Relaxed crystal structures

CuNiF4 (Cmmm), relaxed in r2SCAN:
{"group": "Cmmm", "cell": {"a": 6.584, "b": 6.956, "c": 2.987}, "sites": [["Ni", "2a", 0, 0, 0], ["Cu", "2c", 0.5, 0, 0.5], ["F", "4g", 0.3078, 0, 0], ["F", "4j", 0, 0.1867, 0.5]]}

NiPdF4 (Cmmm), relaxed in r2SCAN:
{"group": "Cmmm", "cell": {"a": 6.911, "b": 6.869, "c": 3.162}, "sites": [["Ni", "2a", 0, 0, 0], ["Pd", "2c", 0.5, 0, 0.5], ["F", "4g", 0.2846, 0, 0], ["F", "4j", 0, 0.184, 0.5]]}

LiNiF4 (C2/m), relaxed in r2SCAN:
{"group": "C2/m", "cell": {"a": 6.604, "b": 6.134, "c": 2.978, "beta": 92.47}, "sites": [["Ni", "2a", 0, 0, 0], ["Li", "2d", 0, 0.5, 0.5], ["F", "4g", 0, 0.2901, 0], ["F", "4i", 0.1868, 0, 0.4802]]}

AgNiF4 (Cmmm), relaxed in r2SCAN:
{"group": "Cmmm", "cell": {"a": 7.12, "b": 6.971, "c": 3.081}, "sites": [["Ni", "2a", 0, 0, 0], ["Ag", "2c", 0.5, 0, 0.5], ["F", "4g", 0.2628, 0, 0], ["F", "4j", 0, 0.1813, 0.5]]}

Li2NiF4 (Cmmm), relaxed in r2SCAN:
{"group": "Cmmm", "cell": {"a": 5.714, "b": 8.366, "c": 2.953}, "sites": [["Ni", "2a", 0, 0, 0], ["Li", "4f", 0.25, 0.25, 0.5], ["F", "4h", 0.2324, 0, 0.5], ["F", "4i", 0, 0.2364, 0]]}
